Relaxed structures: I41/a SrZnF4(001) on I-4 Cu2ZnSnS4(100)

2 cells of SrZnF4(001) on 1 of Cu2ZnSnS4(100), with [100] along [010]; the film is strained by −0.6% and −0.8% in the plane and +0.9% along its normal. The learned potential PET-MAD placed the film on the substrate, for up to three pairs of terminations. DFT then relaxed up to 6 Å on each side of the interface, with the rest of the substrate held and the rest of the film rigid, and the same atoms of each slab alone.

The interface (18 Cu, 56 F, 36 S, 9 Sn, 14 Sr and 23 Zn atoms), relaxed in r2SCAN+rVV10:
156
Lattice="5.3958 0 0 0 10.7689 0 0 0 57.6" pbc="T T F"
S 1.843 4.797 6.617
S 3.369 6.274 6.72
Sn 2.123 8.341 7.831
Zn 5.387 5.524 8.006
Cu 2.264 3.329 8.206
Cu 0.347 10.395 8.596
S 1.499 1.409 9.139
S 4.068 4.079 9.292
S 4.008 9.297 9.304
S 1.252 6.74 9.515
Cu 2.706 5.37 10.61
Zn 2.773 10.751 10.602
Sn 0.036 2.68 10.694
Cu 5.345 8.118 10.757
S 4.066 6.667 11.961
S 1.294 9.521 11.972
S 4.011 1.289 12.087
S 1.458 4.083 12.07
Cu 0 0 13.367
Cu 2.698 2.692 13.367
Zn 0 5.385 13.367
Sn 2.698 8.077 13.367
S 1.393 1.3 14.637
S 3.968 4.085 14.672
S 1.305 6.684 14.794
S 4.125 9.469 14.76
Zn 2.698 0 16.065
Sn 0 2.692 16.065
Cu 2.698 5.385 16.065
Cu 0 8.077 16.065
S 4.091 6.684 17.335
S 1.27 9.469 17.37
S 4.003 1.3 17.492
S 1.428 4.085 17.457
Cu 0 0 18.763
Cu 2.698 2.692 18.763
Zn 0 5.385 18.763
Sn 2.698 8.077 18.763
S 1.393 1.3 20.033
S 3.968 4.085 20.068
S 1.305 6.684 20.19
S 4.125 9.469 20.155
Zn 2.698 0 21.46
Sn 0 2.692 21.46
Cu 2.698 5.385 21.46
Cu 0 8.077 21.46
S 4.091 6.684 22.731
S 1.27 9.469 22.766
S 4.003 1.3 22.888
S 1.428 4.085 22.853
Cu 0 0 24.158
Cu 2.698 2.692 24.158
Zn 0 5.385 24.158
Sn 2.698 8.077 24.158
S 1.407 1.279 25.398
S 3.94 4.123 25.455
S 1.28 6.715 25.601
S 4.156 9.431 25.556
Sn 0.013 2.707 26.785
Zn 2.689 10.709 26.809
Cu 2.717 5.462 26.867
Cu 5.362 8.046 26.959
S 3.989 1.296 28.151
S 1.396 4.117 28.191
S 1.317 9.449 28.226
S 4.007 6.73 28.258
Cu 0.119 0.117 29.24
Cu 2.86 2.882 29.257
Zn 5.211 5.198 29.537
Sn 2.54 8.022 29.843
F 1.807 1.536 30.617
S 4.13 3.71 30.882
S 1.115 6.48 31.001
F 4.851 0.517 31.075
F 3.929 8.014 31.412
F 1.731 9.355 31.377
Zn 0.308 2.311 31.597
Sr 3.002 0.345 32.51
Zn 0.417 8.223 32.594
Sr 3.34 5.748 32.819
F 1.111 1.72 33.25
F 0.036 4.901 33.409
F 5.058 9.799 33.381
F 1.771 7.444 33.855
F 4.434 7.369 34.26
F 3.922 1.7 34.366
F 2.369 10.001 34.529
F 2.587 4.6 34.698
Zn 3.163 8.45 35.347
Sr 0.41 0.392 35.364
Sr 0.578 5.806 35.491
Zn 3.235 3.02 35.569
F 1.781 2.156 36.419
F 4.66 3.924 36.441
F 4.581 9.297 36.376
F 1.969 7.549 36.546
F 4.556 1.244 37.344
F 1.825 4.881 37.349
F 4.556 6.629 37.344
F 1.825 10.266 37.349
Zn 3.195 0.367 38.372
Sr 0.496 3.06 38.352
Zn 3.195 5.752 38.372
Sr 0.496 8.445 38.352
F 2.278 1.715 39.382
F 4.115 4.41 39.384
F 2.278 7.099 39.382
F 4.115 9.795 39.384
F 4.974 1.712 40.238
F 1.42 4.412 40.236
F 4.974 7.097 40.238
F 1.42 9.796 40.236
Zn 0.497 0.367 41.25
Sr 3.195 3.059 41.269
Zn 0.497 5.751 41.25
Sr 3.195 8.444 41.269
F 1.858 1.246 42.279
F 4.524 4.88 42.273
F 1.858 6.63 42.279
F 4.524 10.264 42.273
F 4.523 2.189 43.173
F 1.859 3.937 43.168
F 4.523 7.573 43.173
F 1.859 9.321 43.168
Sr 3.194 0.368 44.177
Zn 0.497 3.06 44.196
Sr 3.194 5.753 44.177
Zn 0.497 8.444 44.196
F 1.418 1.718 45.208
F 4.976 4.407 45.206
F 1.418 7.102 45.208
F 4.976 9.792 45.206
F 4.099 1.693 46.083
F 2.295 4.43 46.085
F 4.099 7.078 46.083
F 2.295 9.815 46.085
Sr 0.495 0.367 47.109
Zn 3.193 3.057 47.076
Sr 0.495 5.752 47.109
Zn 3.193 8.442 47.076
F 1.809 2.189 48.074
F 4.572 3.933 48.076
F 1.809 7.574 48.074
F 4.572 9.318 48.076
F 4.555 1.289 49.035
F 1.822 4.835 49.041
F 4.555 6.674 49.035
F 1.822 10.22 49.041
Sr 0.492 3.06 49.997
Sr 0.492 8.444 49.997
Zn 3.192 0.37 50.056
Zn 3.192 5.755 50.056
F 2.146 1.646 50.967
F 4.242 4.482 50.967
F 2.146 7.031 50.967
F 4.242 9.867 50.967

The strained slab of I41/a SrZnF4(001) alone (56 F, 14 Sr and 14 Zn atoms), relaxed in r2SCAN+rVV10:
84
Lattice="5.3958 0 0 0 10.7689 0 0 0 33.6" pbc="T T F"
F 4.601 2.003 7.1
F 1.748 4.1 7.1
F 4.602 7.385 7.098
F 1.749 9.484 7.1
Zn 0.476 3.052 8.014
Zn 0.476 8.435 8.013
Sr 3.174 0.36 8.066
Sr 3.174 5.744 8.067
F 1.408 1.696 9.034
F 4.947 4.415 9.03
F 1.408 7.081 9.034
F 4.948 9.801 9.029
F 4.058 1.672 9.982
F 2.299 4.442 9.99
F 4.056 7.055 9.985
F 2.301 9.829 9.991
Sr 0.473 0.358 10.965
Zn 3.173 3.051 10.969
Sr 0.473 5.743 10.965
Zn 3.172 8.434 10.969
F 1.8 2.172 11.974
F 4.548 3.926 11.975
F 1.8 7.556 11.976
F 4.549 9.311 11.975
F 4.535 1.232 12.879
F 1.805 4.869 12.884
F 4.535 6.616 12.879
F 1.805 10.253 12.884
Zn 3.174 0.355 13.907
Sr 0.475 3.048 13.888
Zn 3.174 5.739 13.907
Sr 0.475 8.432 13.888
F 2.257 1.702 14.917
F 4.095 4.398 14.919
F 2.257 7.087 14.917
F 4.095 9.782 14.919
F 4.953 1.7 15.773
F 1.399 4.399 15.771
F 4.953 7.085 15.773
F 1.399 9.784 15.771
Zn 0.476 0.354 16.785
Sr 3.174 3.047 16.804
Zn 0.476 5.739 16.785
Sr 3.174 8.431 16.804
F 1.837 1.234 17.814
F 4.503 4.867 17.808
F 1.837 6.618 17.814
F 4.503 10.252 17.808
F 4.502 2.176 18.708
F 1.838 3.924 18.703
F 4.502 7.561 18.708
F 1.838 9.308 18.703
Sr 3.173 0.355 19.712
Zn 0.476 3.047 19.731
Sr 3.173 5.74 19.712
Zn 0.476 8.432 19.731
F 1.397 1.706 20.743
F 4.955 4.395 20.741
F 1.397 7.09 20.743
F 4.955 9.779 20.741
F 4.079 1.681 21.618
F 2.274 4.418 21.62
F 4.079 7.065 21.618
F 2.274 9.802 21.62
Sr 0.474 0.355 22.644
Zn 3.173 3.045 22.611
Sr 0.474 5.739 22.644
Zn 3.173 8.429 22.611
F 1.788 2.177 23.609
F 4.551 3.921 23.611
F 1.788 7.561 23.609
F 4.551 9.305 23.611
F 4.534 1.277 24.57
F 1.801 4.823 24.576
F 4.534 6.661 24.57
F 1.801 10.207 24.576
Sr 0.471 3.047 25.532
Sr 0.471 8.432 25.532
Zn 3.171 0.357 25.591
Zn 3.171 5.742 25.591
F 2.125 1.634 26.502
F 4.222 4.47 26.502
F 2.125 7.018 26.502
F 4.222 9.854 26.502

The interface (18 Cu, 56 F, 36 S, 9 Sn, 14 Sr and 23 Zn atoms), relaxed in r2SCAN+rVV10:
156
Lattice="5.3958 0 0 0 10.7689 0 0 0 60.48" pbc="T T F"
S 3.938 6.584 7.829
S 1.429 9.623 7.765
Sn 2.661 8.156 9.078
Zn 5.148 5.97 9.529
Cu 0.255 10.191 9.471
Cu 2.686 2.675 10.296
S 1.24 1.166 10.623
S 4.138 4.163 10.675
S 1.423 6.748 10.773
S 4.058 9.38 10.753
Cu 2.729 5.372 12.05
Cu 0.019 8.05 12.033
Zn 2.709 10.719 12.047
Sn 0.029 2.676 12.138
S 4.102 6.687 13.349
S 1.262 9.462 13.387
S 3.975 1.28 13.512
S 1.463 4.11 13.483
Cu 0 0 14.776
Cu 2.698 2.692 14.776
Zn 0 5.385 14.776
Sn 2.698 8.077 14.776
S 1.393 1.3 16.046
S 3.968 4.085 16.081
S 1.305 6.684 16.203
S 4.125 9.469 16.168
Zn 2.698 0 17.474
Sn 0 2.692 17.474
Cu 2.698 5.385 17.474
Cu 0 8.077 17.474
S 4.091 6.684 18.744
S 1.27 9.469 18.779
S 4.003 1.3 18.901
S 1.428 4.085 18.866
Cu 0 0 20.171
Cu 2.698 2.692 20.171
Zn 0 5.385 20.171
Sn 2.698 8.077 20.171
S 1.393 1.3 21.442
S 3.968 4.085 21.477
S 1.305 6.684 21.599
S 4.125 9.469 21.564
Zn 2.698 0 22.869
Sn 0 2.692 22.869
Cu 2.698 5.385 22.869
Cu 0 8.077 22.869
S 4.091 6.684 24.14
S 1.27 9.469 24.174
S 4.003 1.3 24.297
S 1.428 4.085 24.262
Cu 0 0 25.567
Cu 2.698 2.692 25.567
Zn 0 5.385 25.567
Sn 2.698 8.077 25.567
S 1.415 1.277 26.818
S 3.964 4.098 26.884
S 4.149 9.468 26.947
S 1.25 6.696 26.991
Sn 0.006 2.656 28.218
Cu 2.559 5.307 28.237
Zn 2.709 10.746 28.273
Cu 5.355 8.091 28.355
S 3.862 6.727 29.467
S 1.442 9.36 29.547
S 4.007 1.346 29.701
S 1.48 3.911 29.735
Zn 0.223 5.662 30.341
Cu 5.205 10.412 30.479
Cu 2.778 2.672 31.058
Sn 2.781 8.046 31.312
S 0.825 6.916 32.031
S 4.011 9.875 32.251
F 3.247 2.416 33.011
F 3.569 7.022 33.146
F 0.65 3.859 33.256
F 1.311 9.095 33.838
Zn 4.883 8.432 33.984
Sr 2.245 0.374 34.329
Zn 4.697 3.017 34.258
Sr 1.941 5.62 34.365
F 0.067 1.388 34.9
F 0.104 6.992 35.207
F 3.801 4.362 35.264
F 3.951 9.578 35.356
F 3.048 1.805 36.13
F 1.027 4.217 36.172
F 2.764 6.902 36.278
F 1.44 10.11 36.4
Zn 2.1 8.473 37.123
Sr 4.759 0.283 37.163
Sr 4.753 5.776 37.169
Zn 2.091 3.043 37.258
F 0.678 7.614 38.124
F 0.684 2.126 38.154
F 3.434 3.962 38.221
F 3.454 9.285 38.229
F 3.446 1.226 39.082
F 0.715 4.863 39.086
F 3.446 6.61 39.082
F 0.715 10.247 39.086
Zn 2.084 0.349 40.109
Sr 4.782 3.042 40.09
Zn 2.084 5.734 40.109
Sr 4.782 8.426 40.09
F 1.167 1.697 41.12
F 3.005 4.392 41.122
F 1.167 7.081 41.12
F 3.005 9.776 41.122
F 3.864 1.694 41.976
F 0.309 4.393 41.974
F 3.864 7.079 41.976
F 0.309 9.778 41.974
Zn 4.783 0.348 42.988
Sr 2.084 3.041 43.006
Zn 4.783 5.733 42.988
Sr 2.084 8.425 43.006
F 0.747 1.228 44.017
F 3.413 4.862 44.011
F 0.747 6.612 44.017
F 3.413 10.246 44.011
F 3.413 2.171 44.911
F 0.748 3.918 44.906
F 3.413 7.555 44.911
F 0.748 9.303 44.906
Sr 2.084 0.35 45.914
Zn 4.782 3.041 45.933
Sr 2.084 5.734 45.914
Zn 4.782 8.426 45.933
F 0.307 1.7 46.946
F 3.865 4.389 46.944
F 0.307 7.084 46.946
F 3.865 9.773 46.944
F 2.989 1.675 47.821
F 1.184 4.412 47.823
F 2.989 7.059 47.821
F 1.184 9.796 47.823
Sr 4.781 0.349 48.846
Zn 2.083 3.039 48.813
Sr 4.781 5.733 48.846
Zn 2.083 8.424 48.813
F 0.699 2.171 49.812
F 3.462 3.915 49.814
F 0.699 7.556 49.812
F 3.462 9.299 49.814
F 3.445 1.271 50.772
F 0.712 4.817 50.779
F 3.445 6.655 50.772
F 0.712 10.201 50.779
Sr 4.777 3.042 51.734
Sr 4.777 8.426 51.734
Zn 2.081 0.352 51.793
Zn 2.081 5.736 51.793
F 1.035 1.628 52.704
F 3.132 4.464 52.705
F 1.035 7.012 52.704
F 3.132 9.848 52.705
